Relaxed point defects in ZrO2 (Fm-3m)

Each is one defect in a periodic cell, named by the atoms that it adds and removes. Nearby atoms may have rearranged, and its site needn't be the most stable one. Unless it was free, the lattice is the bulk crystal's, which may come from another functional.

One interstitial O atom (O41Zr20, charge -1, atomic moments summing to 0.9 μB), loosely relaxed in r2SCAN:
61
Lattice="-2.5446 5.0892 7.6338 7.6338 5.0892 2.5446 -7.6338 5.0892 -2.5446" pbc="T T T"
O -6.418 6.552 -1.281
O -3.82 3.61 -1.181
O -3.852 6.178 -1.24
Zr -5.078 5.059 0.013
Zr -2.571 7.678 0.025
Zr -0.021 10.174 0.047
Zr -2.541 2.539 0.052
O -5.691 8.241 0.614
O 1.289 4.088 1.117
O -3.64 9.195 1.21
O -1.258 3.619 1.319
O -3.823 4.028 1.32
O -6.378 5.94 1.299
O -1.273 6.155 1.287
O -3.791 6.573 1.317
O 1.296 6.588 1.307
O -1.195 8.677 1.258
O 1.297 9.124 1.293
O -7.088 8.225 1.983
Zr -2.574 5.116 2.536
Zr 2.596 5.081 2.486
Zr -0.017 7.6 2.539
Zr -0.001 2.504 2.584
Zr -5.145 7.587 2.555
Zr -2.562 10.194 2.596
O 1.247 5.818 3.83
O -3.83 6.16 3.83
O 6.327 6.16 3.843
O 3.766 6.597 3.824
O 1.274 8.503 3.816
O -3.853 8.706 3.79
O -1.282 9.117 3.795
O -3.858 11.243 3.84
O -1.347 11.653 3.813
O -1.476 4.093 3.889
O -1.269 6.594 3.852
O -6.403 9.17 3.997
Zr -2.596 7.629 5.079
Zr 2.513 7.598 5.143
Zr -5.114 10.214 5.144
Zr -0.063 10.159 5.126
Zr -2.569 12.763 5.105
Zr -0.094 5.079 5.183
O -1.31 8.699 6.302
O -1.336 6.179 6.401
O -3.835 6.599 6.383
O 1.207 6.582 6.367
O 3.708 8.681 6.406
O -3.837 9.137 6.37
O 1.215 9.119 6.356
O -1.288 11.271 6.368
O 1.277 11.634 6.42
O -3.841 11.695 6.384
O -1.327 13.793 6.436
Zr -0.074 7.656 7.642
Zr -2.57 10.206 7.618
Zr 2.516 10.171 7.622
Zr 0.023 12.749 7.665
O 1.289 8.704 8.857
O 3.797 9.154 8.918
O 1.302 11.269 8.911

One interstitial O atom (O41Zr20, charge -3, atomic moments summing to 0.8 μB), loosely relaxed in r2SCAN:
61
Lattice="-2.5446 5.0892 7.6338 7.6338 5.0892 2.5446 -7.6338 5.0892 -2.5446" pbc="T T T"
O -6.371 6.38 -1.302
Zr -5.065 5.043 -0.06
Zr -2.543 2.542 -0.001
Zr -2.545 7.634 -0.001
Zr -0.018 0.046 0.051
Zr -0.021 5.044 0.052
O 1.265 3.826 1.244
O -6.277 6.275 1.157
O -3.815 8.906 1.244
O -3.827 3.83 1.266
O -1.29 3.791 1.272
O -1.276 6.345 1.277
O -3.819 6.385 1.253
O 1.283 6.381 1.295
O -1.272 8.894 1.284
O 1.283 8.914 1.291
Zr -2.599 5.133 2.52
Zr 2.567 5.135 2.487
O -7.619 7.626 2.534
Zr -5.246 7.632 2.521
Zr -2.599 10.13 2.521
Zr 0.041 7.635 2.594
Zr -0.023 2.544 2.695
O -1.377 3.9 3.734
O 1.359 3.886 3.703
O -1.388 11.385 3.731
O -3.79 6.349 3.808
O -1.257 6.379 3.807
O 1.274 6.356 3.83
O 3.805 6.372 3.814
O 6.339 6.359 3.815
O -3.796 8.886 3.804
O -1.259 8.912 3.813
O 1.275 8.889 3.826
O -3.846 11.44 3.82
O -8.99 8.969 3.92
O -6.258 8.992 3.895
Zr -2.495 7.632 5.044
Zr 0 4.936 5.088
Zr 2.49 7.633 5.126
Zr -5.034 10.222 5.108
Zr -0.001 10.337 5.085
Zr -2.404 12.722 5.108
O -1.275 6.353 6.34
O -1.276 8.89 6.345
O -6.357 11.436 6.349
O -3.804 6.371 6.363
O 1.255 6.378 6.364
O -6.34 8.879 6.358
O -3.806 8.92 6.361
O 1.258 8.912 6.358
O 3.794 8.884 6.372
O 1.384 11.383 6.45
O -3.815 11.475 6.375
O -1.353 11.369 6.465
Zr 0.022 12.722 7.486
Zr -0.042 7.636 7.579
Zr 2.599 10.131 7.652
O 1.272 8.894 8.89
O 3.816 8.905 8.927
O 1.297 11.449 8.906

One interstitial Zr atom (O40Zr21, charge +3, atomic moments summing to 0.8 μB), relaxed in r2SCAN:
61
Lattice="-2.5446 5.0892 7.6338 7.6338 5.0892 2.5446 -7.6338 5.0892 -2.5446" pbc="T T T"
O -3.825 6.348 -1.26
O -6.343 6.351 -1.306
O -3.82 3.817 -1.237
Zr -2.545 2.544 -0.003
Zr -2.545 7.633 -0.003
Zr -5.098 5.126 0.051
O -1.268 3.817 1.233
O 1.289 3.838 1.235
O -3.8 3.829 1.278
O 3.806 3.812 1.288
O -1.264 6.348 1.252
O 3.81 6.344 1.309
O -6.379 6.362 1.293
O -3.779 6.359 1.275
O 1.252 6.352 1.301
O -3.777 8.921 1.275
O -1.262 8.902 1.252
O 1.258 8.929 1.303
Zr 0.019 2.543 2.272
Zr -7.634 7.634 2.542
Zr -0.049 7.634 2.477
Zr -2.494 10.219 2.548
Zr 2.539 5.047 2.593
Zr -2.49 5.051 2.55
Zr -4.819 7.631 2.561
O -1.248 3.818 3.833
O 1.261 3.801 3.831
O -3.781 6.337 3.83
O 6.368 6.345 3.775
O -1.271 6.399 3.794
O 1.296 6.385 3.81
O 3.835 6.364 3.824
O -8.903 8.875 3.8
O -6.391 8.917 3.794
O -3.789 8.913 3.834
O -1.278 8.883 3.792
O 1.29 8.869 3.813
O -3.85 11.428 3.796
O -1.255 11.468 3.826
Zr 2.609 7.635 5.037
Zr 0.007 5.405 5.084
Zr -2.608 7.63 5.136
Zr -0.006 9.861 5.087
Zr -5.143 10.14 5.079
Zr -2.815 12.724 5.068
O -3.832 8.917 6.349
O 3.786 8.915 6.341
O -1.247 11.437 6.333
O 1.261 11.478 6.349
O -3.835 6.364 6.35
O -1.292 6.375 6.359
O 1.276 6.405 6.377
O -1.292 8.86 6.361
O 1.273 8.89 6.381
O -3.852 11.449 6.355
Zr -2.537 10.214 7.578
Zr 2.492 10.219 7.624
Zr -2.537 15.225 7.578
Zr 0.05 7.633 7.694
Zr -0.019 12.722 7.902
O 3.774 8.921 8.895

O in place of one Zr atom (O41Zr19, charge -2), loosely relaxed in r2SCAN:
60
Lattice="-2.5446 5.0892 7.6338 7.6338 5.0892 2.5446 -7.6338 5.0892 -2.5446" pbc="T T T"
O -6.432 6.149 -1.349
O -3.952 6.571 -1.246
Zr -2.534 2.514 -0.143
Zr -5.047 4.999 0.005
Zr -0.052 5.053 0.018
Zr -2.553 7.644 0.027
O 0.028 0.548 0.571
O -1.039 1.334 1.168
O -3.853 3.585 1.217
O -3.776 6.13 1.25
O 1.216 6.119 1.247
O -1.26 6.454 1.232
O -6.285 6.594 1.209
O -3.968 8.7 1.196
O 1.265 3.582 1.314
O -1.307 3.883 1.275
O 3.69 6.586 1.302
O 1.444 8.616 1.44
O -1.433 8.87 1.398
Zr -2.539 5.076 2.519
Zr -0.017 7.625 2.506
Zr -2.478 10.104 2.548
Zr 2.533 5.129 2.566
Zr -5.089 7.626 2.555
Zr 0.017 2.631 2.664
O -1.203 6.111 3.741
O -3.732 6.591 3.711
O -1.197 11.237 3.727
O -1.358 3.6 3.822
O 1.162 4.059 3.826
O 4.012 6.144 3.793
O 1.397 6.609 3.766
O -6.326 8.695 3.847
O -8.875 9.024 3.809
O -3.799 9.115 3.786
O -3.79 11.683 3.836
O -1.216 8.682 3.913
O 1.283 9.161 3.873
Zr -5.052 10.202 5.045
Zr -2.546 7.58 5.118
Zr 2.569 7.64 5.096
Zr -0.019 10.156 5.099
Zr -0.087 5.073 5.199
Zr -2.609 12.801 5.188
O -3.962 6.314 6.221
O -1.13 6.648 6.205
O 1.275 8.674 6.343
O 3.778 9.162 6.318
O 1.271 11.254 6.338
O -1.331 11.618 6.334
O 1.321 6.142 6.353
O -3.726 8.757 6.351
O -6.224 9.119 6.373
O -1.226 9.144 6.438
O -3.878 11.262 6.389
Zr -0.012 7.662 7.599
Zr -0.103 12.751 7.587
Zr 2.536 10.182 7.672
O 3.644 8.676 8.807
O 1.206 9.156 8.868

O in place of one Zr atom (O41Zr19, charge -4), loosely relaxed in r2SCAN:
60
Lattice="-2.5446 5.0892 7.6338 7.6338 5.0892 2.5446 -7.6338 5.0892 -2.5446" pbc="T T T"
O -6.225 6.475 -1.136
O 0.009 0.009 0.007
Zr -2.515 2.491 -0.008
Zr -5.104 5.087 -0.043
Zr 0 5.088 0.002
Zr -2.513 7.691 -0.013
O -3.823 3.802 1.243
O -1.28 3.841 1.227
O -1.277 6.341 1.228
O -3.822 6.379 1.239
O 1.231 3.84 1.279
O 3.752 3.833 1.308
O -6.356 6.346 1.329
O 1.23 6.342 1.282
O 3.752 6.351 1.309
O -3.88 8.924 1.276
O -1.418 8.786 1.415
O 1.406 8.789 1.405
Zr -0.011 2.495 2.511
Zr -2.549 5.091 2.495
Zr 2.497 5.087 2.549
Zr -0.011 7.688 2.513
Zr -2.501 10.18 2.535
Zr -5.09 7.633 2.552
O -1.309 3.828 3.746
O -1.308 6.346 3.747
O -8.762 8.786 3.678
O 1.24 3.805 3.826
O -3.82 6.343 3.757
O 3.751 6.34 3.818
O 1.239 6.379 3.822
O -6.298 8.926 3.818
O -3.781 8.892 3.812
O -3.783 11.471 3.813
O -1.234 8.921 3.89
O 1.275 8.927 3.878
O -1.229 11.436 3.888
O 6.219 6.485 3.958
Zr -0.045 5.089 5.101
Zr -2.526 7.578 5.122
Zr 2.547 7.633 5.09
Zr -5.038 10.179 5.082
Zr 0.01 10.184 5.143
Zr -2.531 12.775 5.12
O -3.947 6.477 6.23
O -1.124 6.487 6.222
O -6.295 8.924 6.327
O 3.816 8.929 6.305
O -6.298 11.438 6.324
O 1.335 6.341 6.362
O -3.773 8.926 6.352
O -1.268 8.931 6.403
O 1.281 8.887 6.392
O -3.776 11.427 6.358
O -1.268 11.427 6.408
O 1.279 11.465 6.395
Zr -0.031 7.587 7.647
Zr -0.028 12.773 7.641
Zr 2.558 10.18 7.682
O 3.687 8.791 8.769

O in place of one Zr atom (O41Zr19, charge -1, atomic moments summing to 0.9 μB), loosely relaxed in r2SCAN:
60
Lattice="-2.5446 5.0892 7.6338 7.6338 5.0892 2.5446 -7.6338 5.0892 -2.5446" pbc="T T T"
O -6.566 6.05 -1.324
O -4.019 6.557 -1.215
Zr -2.569 2.532 -0.181
Zr -5.012 4.974 0.043
Zr -0.057 5.052 0.012
Zr -2.554 7.653 0.017
O -0.058 0.561 0.608
O -1.046 1.388 1.124
O -3.864 3.595 1.201
O -6.252 6.581 1.174
O -3.913 8.705 1.233
O 1.265 3.517 1.284
O -1.306 3.897 1.29
O -3.763 6.134 1.272
O 1.219 6.081 1.25
O -1.265 6.486 1.253
O 3.691 6.578 1.268
O -1.355 8.94 1.366
O 1.479 8.587 1.456
Zr -2.52 5.098 2.544
Zr 0.007 7.627 2.516
Zr 2.551 5.126 2.559
Zr -5.088 7.616 2.555
Zr -2.519 10.08 2.562
Zr 0.034 2.673 2.705
O -3.749 6.582 3.742
O -1.171 11.241 3.666
O 1.2 4.058 3.828
O -1.202 6.13 3.773
O 4.013 6.154 3.776
O 1.412 6.605 3.765
O -6.341 8.702 3.839
O -8.883 9.019 3.828
O -3.822 9.096 3.796
O -3.77 11.659 3.83
O -1.336 3.629 3.858
O -1.254 8.686 3.886
O 1.257 9.146 3.864
Zr -5.051 10.197 5.041
Zr -2.529 7.567 5.135
Zr 2.584 7.632 5.096
Zr -0.026 10.171 5.076
Zr -0.09 5.065 5.217
Zr -2.615 12.821 5.184
O -3.956 6.314 6.235
O -1.139 6.63 6.259
O 1.297 8.701 6.335
O 3.792 9.147 6.309
O 1.262 11.261 6.308
O -1.356 11.605 6.314
O 1.328 6.165 6.359
O -3.723 8.763 6.351
O -6.213 9.116 6.366
O -1.222 9.141 6.416
O -3.913 11.267 6.406
Zr 0.046 7.688 7.565
Zr -0.115 12.738 7.56
Zr 2.547 10.198 7.659
O 3.629 8.677 8.787
O 1.217 9.15 8.878

O in place of one Zr atom (O41Zr19, charge -3, atomic moments summing to 0.9 μB), relaxed in r2SCAN:
60
Lattice="-2.5446 5.0892 7.6338 7.6338 5.0892 2.5446 -7.6338 5.0892 -2.5446" pbc="T T T"
O -7.28 5.405 -2.155
O -6.191 5.939 -1.575
O -3.863 6.6 -1.245
Zr -2.467 2.487 -0.076
Zr -5.02 4.986 0.004
Zr -0.025 5.073 0.01
Zr -2.536 7.673 0.019
O -6.312 6.583 1.084
O -3.815 3.547 1.209
O -1.264 6.527 1.204
O -3.97 8.65 1.171
O 1.203 3.431 1.284
O -1.296 4.027 1.268
O 1.2 6.037 1.32
O -3.8 6.118 1.253
O 3.735 6.587 1.319
O -1.442 8.942 1.403
O 1.495 8.517 1.507
Zr -2.578 5.086 2.528
Zr -5.131 7.617 2.485
Zr -0.056 7.634 2.499
Zr -2.46 10.196 2.548
Zr -0.133 2.593 2.615
Zr 2.498 5.087 2.595
O -1.266 6.127 3.719
O -3.781 6.627 3.709
O -1.395 3.627 3.807
O 1.159 4.042 3.833
O 1.257 6.62 3.823
O -6.291 8.69 3.835
O -8.82 9.022 3.776
O -3.776 9.143 3.796
O 3.761 6.076 3.88
O -1.197 8.702 3.908
O 1.34 9.176 3.914
O -1.23 11.253 3.898
O -3.783 11.733 3.853
O 6.213 6.638 3.974
Zr -5.031 10.206 5.046
Zr -2.57 7.594 5.089
Zr 2.56 7.627 5.078
Zr 0.006 10.134 5.126
Zr -0.072 5.121 5.153
Zr -2.561 12.786 5.22
O -1.081 6.714 6.12
O -3.92 6.302 6.23
O -6.234 9.137 6.337
O 3.741 9.196 6.296
O 1.274 11.266 6.318
O 1.332 6.129 6.359
O -3.735 8.746 6.372
O 1.282 8.672 6.354
O -1.221 9.163 6.441
O -3.821 11.256 6.368
O -1.316 11.646 6.44
Zr 0.012 7.65 7.601
Zr -0.023 12.772 7.61
Zr 2.539 10.203 7.684
O 3.632 8.672 8.783
O 1.158 9.18 8.856

Zr in place of one O atom (O39Zr21, charge +2), loosely relaxed in r2SCAN:
60
Lattice="-2.5446 5.0892 7.6338 7.6338 5.0892 2.5446 -7.6338 5.0892 -2.5446" pbc="T T T"
O -4.115 6.409 -1.271
Zr -2.432 2.51 -0.027
Zr -2.554 7.663 0.03
Zr -4.83 4.969 0.108
O -6.294 6.512 1.018
O -0.731 1.52 1.062
O -1.417 9.11 1.14
O 1.307 8.923 1.211
O 1.359 3.579 1.313
O -3.731 3.668 1.303
O -1.274 4.014 1.289
O 1.295 6.186 1.26
O -3.73 6.27 1.283
O -1.237 6.53 1.287
O -3.925 8.779 1.274
Zr 2.614 5.087 2.508
Zr -5.154 7.609 2.505
Zr -0.005 10.203 2.484
Zr -0.069 2.828 2.625
Zr -2.534 5.162 2.61
Zr 0.093 7.46 2.584
Zr -2.757 10.098 2.602
O -8.879 8.959 3.73
O -1.356 3.816 3.841
O 4.021 6.252 3.756
O 1.432 6.449 3.812
O -3.796 6.5 3.768
O -1.259 8.849 3.755
O 1.309 9.012 3.838
O -1.296 11.446 3.755
O -3.864 11.542 3.831
O 1.224 3.987 3.874
O -1.21 6.294 3.918
O -6.383 8.808 3.853
O -3.876 8.962 3.884
Zr -2.544 12.705 5.019
Zr -2.52 7.666 5.09
Zr 2.573 7.663 5.083
Zr -5.144 10.168 5.095
Zr 0.036 5.106 5.173
Zr -0.058 10.197 5.206
O -3.858 6.26 6.24
O 1.283 8.829 6.349
O 3.791 9.044 6.324
O 1.268 11.385 6.304
O 1.287 6.291 6.358
O -3.733 8.794 6.384
O -6.238 8.93 6.391
O -1.274 9.005 6.372
O -3.977 11.318 6.412
O -1.357 11.564 6.373
O -1.278 6.444 6.56
Zr 0.074 7.731 7.569
Zr -2.614 10.211 7.608
Zr 2.529 10.207 7.564
Zr -0.018 12.735 7.653
O 3.812 8.748 8.81
O 1.348 9.014 8.894
O 1.262 11.549 8.879
Zr 4.997 10.068 9.893

Zr in place of one O atom (O39Zr21, charge +4, atomic moments summing to 1.6 μB), loosely relaxed in r2SCAN:
60
Lattice="-2.5446 5.0892 7.6338 7.6338 5.0892 2.5446 -7.6338 5.0892 -2.5446" pbc="T T T"
O -3.998 6.35 -1.289
O -3.699 3.743 -1.206
Zr -2.412 2.537 -0.011
Zr -0.065 5.141 0
Zr -2.541 7.67 0.008
Zr -4.785 4.989 0.091
O -6.26 6.463 0.774
O -0.624 1.433 1.117
O 1.398 9.315 1.142
O -3.91 8.871 1.238
O -1.324 9.022 1.174
O -3.737 3.76 1.325
O 1.33 3.782 1.307
O -1.294 3.897 1.255
O -3.768 6.356 1.309
O -1.278 6.393 1.331
O 1.276 6.432 1.283
Zr 2.622 5.121 2.457
Zr -5.123 7.612 2.481
Zr -0.033 10.139 2.533
Zr -0.045 2.879 2.615
Zr -2.58 5.112 2.613
Zr -2.829 10.07 2.59
Zr -0.001 7.357 2.669
O -8.903 8.851 3.723
O -1.343 3.863 3.829
O 1.388 6.325 3.84
O 4.022 6.344 3.762
O -3.817 6.365 3.81
O -3.908 8.844 3.825
O -1.307 8.898 3.79
O 1.304 8.93 3.781
O -3.858 11.421 3.831
O -1.253 11.471 3.753
O 1.226 3.859 3.94
O -6.391 8.932 3.915
O -1.247 6.334 3.959
Zr -2.564 12.687 5.021
Zr -2.566 7.647 5.106
Zr 2.571 7.641 5.075
Zr -5.132 10.182 5.123
Zr 0.06 5.097 5.207
Zr -0.119 10.166 5.308
O 1.235 11.479 6.211
O -3.866 6.343 6.291
O -3.751 8.915 6.346
O 1.26 8.904 6.348
O 3.779 8.896 6.332
O 1.294 6.395 6.36
O -1.285 8.908 6.399
O -3.918 11.437 6.41
O -1.349 11.467 6.388
O -1.253 6.382 6.545
Zr 0.101 7.72 7.575
Zr 2.532 10.2 7.568
Zr 0.006 12.775 7.637
O 3.8 8.855 8.788
O 1.242 11.438 8.808
O 1.332 8.918 8.892
Zr 5.038 10.082 9.85

Zr in place of one O atom (O39Zr21, charge +6), loosely relaxed in r2SCAN:
60
Lattice="-2.5446 5.0892 7.6338 7.6338 5.0892 2.5446 -7.6338 5.0892 -2.5446" pbc="T T T"
O -3.92 6.359 -1.271
O -3.713 3.731 -1.211
Zr -2.437 2.544 -0.015
Zr -0.086 5.142 0.009
Zr -2.548 7.647 -0.022
Zr -4.742 5.004 0.082
O -6.24 6.491 0.628
O -0.557 1.432 1.134
O -3.87 8.868 1.231
O 1.402 9.506 1.152
O -3.768 3.741 1.336
O -1.322 3.896 1.253
O 1.313 3.861 1.293
O -3.778 6.351 1.329
O -1.288 6.4 1.335
O 1.266 6.515 1.297
O -1.236 9.052 1.256
Zr 2.621 5.132 2.444
Zr -5.125 7.6 2.479
Zr -0.012 10.192 2.525
Zr -0.024 2.942 2.595
Zr -2.613 5.089 2.629
Zr -2.891 10.039 2.594
Zr -0.049 7.308 2.688
O -8.903 8.822 3.749
O 1.243 8.99 3.722
O -1.186 11.432 3.735
O -1.341 3.855 3.844
O -3.839 6.344 3.832
O 1.354 6.346 3.846
O 4.014 6.327 3.768
O -3.914 8.819 3.809
O -1.284 8.932 3.782
O -3.829 11.402 3.817
O 1.257 3.869 3.935
O -1.267 6.32 3.942
O -6.379 8.923 3.908
Zr -2.567 12.694 5.038
Zr -2.598 7.608 5.122
Zr 2.579 7.622 5.087
Zr -5.122 10.173 5.129
Zr 0.069 5.077 5.225
Zr -0.166 10.117 5.389
O 1.208 11.466 6.182
O -3.871 6.345 6.314
O -3.762 8.917 6.339
O 1.238 8.888 6.331
O 1.305 6.386 6.381
O -1.306 8.872 6.424
O 3.77 8.868 6.352
O -3.894 11.444 6.397
O -1.343 11.431 6.389
O -1.246 6.375 6.494
Zr -2.572 5.008 7.277
Zr 0.104 7.688 7.593
Zr 2.528 10.185 7.582
Zr 0.035 12.756 7.609
O 3.792 8.856 8.814
O 1.242 11.426 8.793
O 1.312 8.903 8.887

Zr in place of one O atom (O39Zr21, charge +3, atomic moments summing to 0.8 μB), loosely relaxed in r2SCAN:
60
Lattice="-2.5446 5.0892 7.6338 7.6338 5.0892 2.5446 -7.6338 5.0892 -2.5446" pbc="T T T"
O -4.099 6.412 -1.259
Zr -2.425 2.513 -0.029
Zr -2.559 7.663 0.02
Zr -4.811 4.961 0.111
O -6.304 6.5 0.939
O -0.649 1.516 1.091
O -1.432 9.144 1.138
O 1.324 9.008 1.202
O 1.355 3.646 1.3
O -3.726 3.677 1.309
O -1.274 4.014 1.289
O 1.289 6.241 1.272
O -3.75 6.269 1.296
O -1.245 6.535 1.296
O -3.933 8.782 1.266
Zr 2.632 5.095 2.494
Zr -5.158 7.609 2.503
Zr -0.022 10.162 2.486
Zr -0.055 2.883 2.609
Zr -2.552 5.155 2.617
Zr 0.083 7.39 2.623
Zr -2.8 10.083 2.601
O -1.277 8.845 3.743
O -8.882 8.942 3.731
O -1.296 11.435 3.727
O -1.353 3.816 3.842
O 4.028 6.261 3.754
O 1.43 6.426 3.837
O -3.793 6.49 3.782
O 1.31 9.003 3.821
O -3.864 11.525 3.831
O 1.222 3.968 3.879
O -1.201 6.291 3.92
O -6.386 8.813 3.86
O -3.896 8.95 3.879
Zr -2.542 12.7 5.017
Zr -2.53 7.654 5.101
Zr 2.577 7.659 5.1
Zr -5.141 10.174 5.104
Zr 0.044 5.101 5.2
Zr -0.068 10.19 5.206
O -3.861 6.261 6.264
O 1.275 8.83 6.346
O 3.786 9.03 6.325
O 1.27 11.387 6.278
O 1.288 6.298 6.376
O -3.733 8.798 6.387
O -6.236 8.922 6.401
O -1.279 8.998 6.364
O -3.969 11.325 6.413
O -1.351 11.553 6.369
O -1.273 6.437 6.545
Zr 0.072 7.73 7.571
Zr -2.604 10.216 7.599
Zr 2.527 10.207 7.562
Zr -0.016 12.743 7.648
O 3.814 8.749 8.805
O 1.348 9.01 8.893
O 1.261 11.545 8.868
Zr 5.004 10.059 9.89

Zr in place of one O atom (O39Zr21, charge +5, atomic moments summing to 0.8 μB), loosely relaxed in r2SCAN:
60
Lattice="-2.5446 5.0892 7.6338 7.6338 5.0892 2.5446 -7.6338 5.0892 -2.5446" pbc="T T T"
O -3.95 6.353 -1.284
O -3.7 3.72 -1.205
Zr -2.415 2.543 0.001
Zr -0.056 5.138 -0.011
Zr -2.539 7.657 -0.005
Zr -4.753 4.994 0.073
O -6.259 6.463 0.704
O -0.614 1.437 1.142
O 1.419 9.444 1.146
O -3.882 8.887 1.23
O -1.257 8.999 1.24
O -3.754 3.767 1.341
O 1.313 3.833 1.294
O -1.311 3.895 1.253
O -3.775 6.364 1.321
O -1.278 6.38 1.338
O 1.27 6.494 1.295
Zr 2.626 5.123 2.445
Zr -5.123 7.606 2.481
Zr -0.023 10.167 2.534
Zr -0.046 2.918 2.607
Zr -2.603 5.095 2.623
Zr -2.874 10.057 2.604
Zr -0.031 7.297 2.689
O -8.907 8.826 3.747
O 1.281 8.901 3.702
O -1.266 11.479 3.719
O -1.332 3.884 3.847
O -3.823 6.34 3.827
O 1.359 6.302 3.843
O 4.01 6.346 3.769
O -3.916 8.824 3.821
O -1.306 8.916 3.763
O -3.864 11.394 3.828
O 1.242 3.841 3.947
O -6.39 8.947 3.923
O -1.257 6.338 3.962
Zr -2.563 12.689 5.032
Zr -2.578 7.631 5.125
Zr 2.567 7.632 5.072
Zr -5.132 10.185 5.134
Zr 0.058 5.082 5.226
Zr -0.126 10.159 5.301
O 1.229 11.497 6.195
O -3.867 6.36 6.311
O -3.756 8.932 6.344
O 1.267 8.917 6.326
O 3.783 8.859 6.344
O 1.292 6.407 6.365
O -1.288 8.886 6.388
O -1.343 11.443 6.387
O -3.898 11.456 6.404
O -1.25 6.373 6.529
Zr -2.585 5.003 7.314
Zr 0.109 7.722 7.561
Zr 2.536 10.19 7.578
Zr 0.026 12.756 7.62
O 3.79 8.873 8.81
O 1.241 11.412 8.797
O 1.317 8.897 8.887
